Relaxed point defects in RuAl2O6 (P42/mnm)

Each is one defect in a periodic cell, named by the atoms that it adds and removes. Nearby atoms may have rearranged, and its site needn't be the most stable one. Unless it was free, the lattice is the bulk crystal's, which may come from another functional.

One O vacancy (Al20O59Ru10, net moment 22 μB), relaxed in r2SCAN:
89
Lattice="0 4.4398 8.6196 8.8796 -4.4398 0 4.4398 8.8796 0" pbc="T T T"
O 3.09 -1.338 0.018
Ru 0.015 0.021 0.005
O 11.982 3.091 0.021
Ru 8.881 4.436 0.008
O 5.799 5.832 0.047
O 10.242 5.786 0.009
Al 2.337 2.341 1.248
Al 6.672 -2.226 1.425
O 5.318 -0.857 1.428
O 8.007 0.865 1.423
Al 6.652 2.225 1.419
Al 11.077 2.169 1.404
O 9.748 3.54 1.44
O 5.304 3.556 1.446
O 3.542 5.275 1.443
O 8.003 5.321 1.447
O 9.76 -0.955 1.458
O 3.504 0.901 1.463
O 12.499 5.354 1.506
Al 6.668 6.701 1.452
O 5.356 8.081 1.513
O 7.513 -1.316 2.849
O 5.779 1.34 2.848
O 2.991 2.995 2.843
O 3.033 7.456 2.822
Al 4.437 0.028 2.873
Al 8.876 -0.032 2.87
O 10.19 1.297 2.85
O 7.536 3.094 2.854
Al 8.88 4.434 2.881
Al 4.459 4.455 2.868
O 5.779 5.809 2.864
O 10.226 5.772 2.854
O 7.584 7.542 2.856
Al 4.261 8.708 2.879
O 5.355 8.115 4.248
O 3.554 0.873 4.314
O 8.01 0.852 4.304
Ru 6.665 2.21 4.303
Ru 11.054 2.171 4.306
O 0.853 3.533 4.313
O 5.287 3.569 4.291
O 9.729 3.551 4.301
O 3.552 5.259 4.29
O 8.018 5.303 4.305
O 12.532 5.347 4.25
Ru 6.693 6.681 4.297
Ru 11.089 6.677 4.298
O 9.739 8.025 4.305
Ru 2.297 2.298 4.449
Al 8.854 -0.014 5.744
O 7.527 3.098 5.747
Al 8.878 4.437 5.725
Al 4.503 4.497 5.716
O 5.782 5.827 5.746
O 10.239 5.766 5.739
O 3.111 7.534 5.698
Al 4.46 8.903 5.695
Al 8.888 8.879 5.744
O 5.773 1.339 5.756
O 10.201 1.312 5.761
O 3.129 3.124 5.838
O 7.556 7.55 5.756
O 11.973 7.541 5.758
O 5.817 10.256 5.811
O 9.75 3.548 7.148
O 3.565 5.317 7.145
Al 2.229 6.662 7.138
O 5.358 8.043 7.142
O 3.594 9.789 7.139
O 7.995 0.882 7.179
Al 6.647 2.218 7.191
O 0.885 3.566 7.186
O 5.322 3.574 7.159
O 7.999 5.318 7.162
Al 6.668 6.674 7.186
Al 11.113 6.662 7.193
O 9.763 7.995 7.178
O 8.007 9.767 7.186
Al 6.659 11.1 7.269
O 3.122 7.556 8.495
O 7.521 3.078 8.611
Ru 8.872 4.422 8.601
Ru 4.443 4.454 8.611
O 1.378 5.816 8.605
O 5.782 5.816 8.608
O 10.246 5.767 8.598
O 7.526 7.528 8.619
Ru 4.475 8.914 8.588
